Relaxed point defects in AcH2I (P-3m1)

Each is one defect in a periodic cell, named by the atoms that it adds and removes. Nearby atoms may have rearranged, and its site needn't be the most stable one. Unless it was free, the lattice is the bulk crystal's, which may come from another functional.

Se in place of one I atom (Ac14H28I13Se, atomic moments summing to 0.3 μB), loosely relaxed in r2SCAN+rVV10:
56
Lattice="2.1359 11.0985 0 -8.5436 7.399 0 -2.1359 3.6995 11.6281" pbc="T T T"
H -4.284 12.318 0.748
H -4.273 4.928 0.783
H -0.001 4.924 0.758
H -6.416 8.609 0.756
H -2.15 8.617 0.773
H -0.016 12.321 0.762
H -6.429 16.026 0.784
H -2.147 3.686 1.583
H -4.284 7.382 1.623
H -0.013 7.392 1.606
H -6.421 11.085 1.595
H -2.155 11.084 1.591
H -4.287 14.785 1.591
H -6.423 18.484 1.618
Ac -0.003 2.453 1.815
Ac -2.132 6.147 1.828
Ac -6.417 6.157 1.846
Ac -4.291 9.854 1.821
Ac -0.009 9.863 1.836
Ac -6.42 13.544 1.817
Ac -2.138 13.547 1.82
I -4.279 4.909 4.122
I -6.433 8.635 4.133
I -2.154 8.616 4.118
I -8.553 12.3 4.128
I -4.283 12.32 4.114
I 0.002 12.329 4.127
I -6.423 16.001 4.127
I -2.105 6.12 7.568
I -4.242 9.859 7.566
I 0.003 9.861 7.564
I -6.417 13.508 7.568
I -2.13 13.572 7.566
I -4.262 17.253 7.567
Se -8.528 9.734 7.816
H -6.405 19.419 8.516
Ac -6.413 15.995 9.839
Ac -2.112 8.609 9.863
Ac -6.358 8.655 9.871
Ac -8.542 12.247 9.865
Ac -4.256 12.317 9.87
Ac -2.138 16.03 9.868
Ac -8.58 19.748 9.874
H -2.155 3.694 10.142
H -4.239 7.385 10.065
H -2.133 11.073 10.087
H -8.527 14.755 10.081
H -4.264 14.789 10.076
H -6.371 11.097 10.157
H -2.131 6.146 10.913
H -4.251 9.841 10.926
H -6.386 13.569 10.905
H -2.14 13.551 10.929
H -8.471 17.28 10.91
H -4.328 17.289 10.908
H -8.538 9.788 10.968

Se in place of one I atom (Ac28H56I27Se, charge -1), relaxed in r2SCAN+rVV10:
112
Lattice="4.2718 -7.399 11.6281 4.2718 7.399 11.6281 -14.9513 -3.6995 0" pbc="T T T"
H -8.547 -2.465 0.753
H -10.679 -3.7 1.584
H -0.001 0.002 1.572
Ac -6.405 -1.243 1.78
Ac -2.143 -1.236 1.786
I -12.828 -2.46 4.099
I -8.552 -2.464 4.092
I 0.001 -2.466 4.088
I -4.277 -2.435 4.113
I -2.128 1.238 4.095
I -8.541 -4.922 7.548
I -4.27 -4.928 7.545
I 0.01 -4.94 7.544
I -10.672 -1.208 7.549
I -6.401 -1.224 7.542
I -2.113 -1.235 7.548
I 2.132 -1.234 7.544
I -4.263 2.489 7.547
Se 0.007 2.469 7.952
Ac -2.128 -6.179 9.841
Ac 2.138 -6.18 9.843
Ac -10.692 -6.149 9.843
Ac -6.403 -6.149 9.847
Ac -4.255 -2.451 9.84
Ac -8.552 -2.449 9.844
Ac -6.382 1.245 9.844
Ac -2.053 1.282 9.821
Ac 2.066 1.282 9.821
Ac 0.007 4.847 9.821
Ac 0.005 -2.467 9.852
Ac -10.668 1.24 9.855
H -10.666 -3.697 10.04
H -4.27 0.003 10.041
H -8.542 -7.385 10.059
H -4.282 -7.387 10.056
H -6.405 -3.687 10.059
H -2.132 -3.712 10.055
H 2.142 -3.712 10.052
H -8.522 0.017 10.058
H -6.414 3.716 10.062
H 0.006 -0.044 10.199
H -2.172 3.729 10.202
H 2.186 3.727 10.2
H -10.671 -8.628 10.899
H -6.412 -8.619 10.904
H -8.537 -4.928 10.897
H -4.277 -4.93 10.896
H 0.004 -4.931 10.901
H -2.142 -1.274 10.897
H 2.15 -1.275 10.899
H -10.629 -1.212 10.897
H -6.403 -1.225 10.895
H -8.539 2.482 10.904
H -4.311 2.488 10.901
H 2.176 6.201 10.9
H 0.003 2.471 11.022
H -8.541 -9.862 12.378
H -6.411 -6.166 12.375
H -2.136 -6.158 12.374
H 2.134 -6.157 12.375
H -8.54 -2.472 12.374
H -4.28 -2.468 12.373
H 0.001 -2.464 12.379
H 4.281 -2.466 12.374
H -6.413 1.231 12.377
H -2.133 1.238 12.397
H 2.133 1.238 12.396
H -0.002 4.929 12.398
H 4.273 4.934 12.38
H -8.543 -7.4 13.208
H -4.275 -7.401 13.205
H -0.004 -7.393 13.21
H -6.412 -3.703 13.211
H -2.137 -3.696 13.206
H 2.135 -3.693 13.202
H -8.549 0 13.21
H -4.279 -0.002 13.211
H 4.273 0 13.21
H 0 0.004 13.276
H -2.138 3.701 13.278
H 2.133 3.704 13.277
Ac -6.411 -8.635 13.427
Ac -8.551 -4.932 13.421
Ac -4.272 -4.931 13.41
Ac 0.002 -4.928 13.423
Ac 4.265 -4.929 13.422
Ac -6.416 -1.235 13.411
Ac -2.128 -1.22 13.406
Ac 2.13 -1.221 13.415
Ac -8.547 2.468 13.424
Ac -4.261 2.468 13.409
Ac 4.255 2.469 13.408
Ac 0 2.467 13.466
I -6.41 -6.162 15.717
I -2.147 -6.169 15.71
I -8.551 -2.463 15.716
I -4.272 -2.463 15.706
I -0.006 -2.466 15.72
I 4.267 -2.473 15.722
I -6.405 1.234 15.716
I -2.161 1.222 15.741
I 2.155 1.225 15.746
I -4.252 -4.916 19.174
I -6.398 -1.225 19.175
I -2.139 -1.219 19.177
I 2.125 -1.241 19.179
I 6.431 -1.241 19.174
Ac -4.271 -2.457 21.477
Ac 0.005 -2.461 21.483
H -6.392 -3.687 21.68
H 4.277 0.007 21.667
H 2.102 -1.198 22.528

O in place of one H atom (Ac14H27I14O, charge +1), loosely relaxed in r2SCAN+rVV10:
56
Lattice="2.1359 11.0985 0 -8.5436 7.399 0 -2.1359 3.6995 11.6281" pbc="T T T"
H -6.404 8.553 0.614
H -4.148 4.917 0.726
H 0.007 4.948 0.694
H -2.161 8.634 0.701
H -4.265 12.319 0.692
H -0.011 12.349 0.702
H -6.545 16.001 0.715
H -4.277 14.762 1.38
H -6.413 11.069 1.465
H -2.141 11.09 1.542
H -6.414 18.479 1.548
H -2.12 3.683 1.587
H -4.286 7.382 1.577
H -0.026 7.384 1.586
Ac -6.408 6.153 1.722
Ac -0.001 2.451 1.771
Ac -2.141 6.156 1.797
Ac -4.259 9.849 1.77
Ac -0.005 9.843 1.79
Ac -6.439 13.548 1.776
Ac -2.109 13.545 1.797
I -6.408 8.61 4.04
I -4.285 12.323 4.05
I -4.324 4.931 4.057
I -2.142 8.629 4.084
I -8.545 12.309 4.076
I 0.006 12.311 4.082
I -6.37 16.026 4.052
I -2.176 6.217 7.48
I -4.219 9.944 7.485
I -6.379 13.614 7.485
I -2.187 13.63 7.493
I -8.473 17.32 7.534
I -8.54 9.898 7.566
I -4.306 17.327 7.557
Ac -8.557 12.465 9.732
Ac -6.275 8.695 9.813
Ac -2.121 8.669 9.798
Ac -4.287 12.356 9.824
Ac -0.123 12.38 9.798
Ac -6.39 15.981 9.823
Ac -2.123 16.049 9.816
H -8.531 14.861 9.95
H -2.061 3.723 10.144
H -4.215 7.402 10.058
H -2.17 11.106 10.059
H -4.255 14.821 10.054
H -6.489 11.132 10.167
H -2.087 6.202 10.837
H -4.257 9.882 10.849
H -6.44 13.632 10.819
H -2.154 13.579 10.847
H -8.425 17.328 10.847
H -4.359 17.345 10.855
O -6.41 19.772 10.898
H -6.417 19.046 11.587

O in place of one H atom (Ac14H27I14O, atomic moments summing to 0.3 μB), loosely relaxed in r2SCAN+rVV10:
56
Lattice="2.1359 11.0985 0 -8.5436 7.399 0 -2.1359 3.6995 11.6281" pbc="T T T"
H -6.405 18.516 0.218
H -4.283 4.942 0.703
H -0.007 4.927 0.705
H -2.138 8.635 0.702
H -6.289 8.712 0.676
H -4.28 12.335 0.7
H -0.127 12.395 0.67
H -6.426 15.886 0.677
O -6.403 18.5 1.244
H -2.152 3.715 1.568
H -4.267 7.397 1.57
H -0.017 7.386 1.554
H -6.412 11.107 1.56
H -2.155 11.097 1.561
H -4.273 14.792 1.565
Ac -0.004 2.487 1.755
Ac -6.399 6.16 1.762
Ac -2.142 6.166 1.779
Ac -4.282 9.867 1.77
Ac -0.018 9.859 1.753
Ac -6.403 13.567 1.77
Ac -2.139 13.558 1.765
I -4.266 4.914 4.072
I -6.427 8.626 4.065
I -2.156 8.628 4.075
I -8.548 12.345 4.076
I -4.273 12.328 4.071
I 0.007 12.33 4.058
I -6.409 16.039 4.061
I -2.128 6.144 7.523
I -8.556 9.879 7.527
I -4.266 9.863 7.517
I 0.003 9.86 7.513
I -6.397 13.565 7.509
I -2.106 13.578 7.522
I -4.277 17.279 7.505
Ac -6.41 8.639 9.815
Ac -2.141 8.618 9.808
Ac -8.511 12.346 9.821
Ac -4.259 12.332 9.806
Ac -6.403 16.027 9.814
Ac -2.164 16.048 9.808
Ac -8.539 19.697 9.819
H -4.272 7.405 10.031
H -6.385 11.1 10.03
H -2.129 11.083 10.022
H -8.533 14.8 10.026
H -4.268 14.795 10.024
H -6.395 18.49 10.034
H -6.393 13.562 10.846
H -8.542 17.254 10.844
H -4.268 17.267 10.842
H -2.133 6.107 10.86
H -8.576 9.886 10.861
H -4.261 9.862 10.865
H -2.091 13.581 10.855

O in place of one H atom (Ac28H55I28O, charge -1), relaxed in r2SCAN+rVV10:
112
Lattice="4.2718 -7.399 11.6281 4.2718 7.399 11.6281 -14.9513 -3.6995 0" pbc="T T T"
H -8.572 -2.45 0.729
H -10.684 -3.702 1.563
H 0.003 0.003 1.569
Ac -6.399 -1.236 1.772
Ac -2.144 -1.237 1.772
I -12.805 -2.47 4.07
I -8.534 -2.473 4.074
I -4.276 -2.492 4.055
I -0.007 -2.473 4.072
I -2.134 1.231 4.073
I 0 2.462 7.389
I -0.001 -4.951 7.528
I -8.554 -4.921 7.541
I -4.267 -4.926 7.54
I -10.688 -1.243 7.541
I -6.402 -1.229 7.545
I -2.144 -1.222 7.539
I 2.135 -1.215 7.537
I -4.254 2.457 7.536
Ac -6.409 -6.15 9.831
Ac -2.129 -6.192 9.833
Ac 2.126 -6.193 9.833
Ac -10.706 -6.145 9.833
Ac -8.564 -2.451 9.839
Ac -4.255 -2.452 9.838
Ac -0.001 -2.478 9.82
Ac -10.667 1.235 9.823
Ac -6.377 1.243 9.834
H 0.001 -0.079 9.902
Ac -2.021 1.295 9.861
Ac 2.023 1.299 9.864
H -2.2 3.735 9.902
H 2.208 3.738 9.902
Ac 0.002 4.798 9.861
H -8.554 -7.383 10.042
H -4.283 -7.39 10.044
H -6.409 -3.685 10.049
H -2.137 -3.72 10.045
H 2.136 -3.72 10.041
H -8.521 0.013 10.043
H -6.412 3.713 10.035
H -10.701 -3.682 10.097
H -4.243 0.015 10.096
H -10.679 -8.63 10.887
H -6.428 -8.613 10.882
H 0 -4.958 10.886
H -8.543 -4.927 10.887
H -4.276 -4.932 10.891
H -2.107 -1.263 10.892
H 2.105 -1.262 10.891
H -10.663 -1.191 10.894
H -6.405 -1.228 10.891
H -8.52 2.485 10.884
H -4.276 2.51 10.891
O 0.007 2.467 10.876
H 2.179 6.15 10.89
H -8.544 -9.862 12.357
H -6.408 -6.164 12.36
H -2.137 -6.171 12.363
H 2.137 -6.172 12.36
H -8.545 -2.471 12.364
H -4.273 -2.466 12.365
H -0.001 -2.497 12.357
H 4.274 -2.465 12.36
H -6.401 1.23 12.362
H -2.213 1.187 12.378
H 2.214 1.186 12.38
H 4.301 4.946 12.358
H 0 5.019 12.378
H -0.001 -0.025 13.084
H -2.158 3.71 13.083
H 2.157 3.709 13.085
H -8.541 -7.401 13.193
H -4.273 -7.395 13.201
H -0.001 -7.382 13.228
H -6.407 -3.703 13.201
H -2.142 -3.705 13.201
H 2.142 -3.705 13.196
H -8.538 -0.005 13.199
H -4.288 -0.011 13.235
H 4.288 -0.012 13.233
Ac 0.001 2.465 13.26
Ac -6.4 -8.636 13.404
Ac -8.542 -4.932 13.412
Ac -4.271 -4.935 13.41
Ac 0.001 -4.928 13.408
Ac 4.271 -4.935 13.406
Ac -6.409 -1.235 13.412
Ac -2.138 -1.229 13.4
Ac 2.139 -1.228 13.399
Ac -8.546 2.46 13.404
Ac -4.267 2.458 13.401
Ac 4.269 2.456 13.402
I -6.408 -6.174 15.711
I -2.138 -6.167 15.709
I -8.539 -2.469 15.714
I -4.269 -2.469 15.711
I 0 -2.457 15.703
I 4.276 -2.471 15.7
I -6.412 1.233 15.71
I -2.12 1.24 15.682
I 2.119 1.239 15.684
I -4.256 -4.923 19.159
I -6.416 -1.225 19.168
I -2.145 -1.215 19.156
I 2.152 -1.239 19.165
I 6.396 -1.243 19.168
Ac 0 -2.461 21.448
Ac -4.274 -2.455 21.456
H -6.397 -3.691 21.67
H 4.272 -0.037 21.719
H 2.096 -1.246 22.52
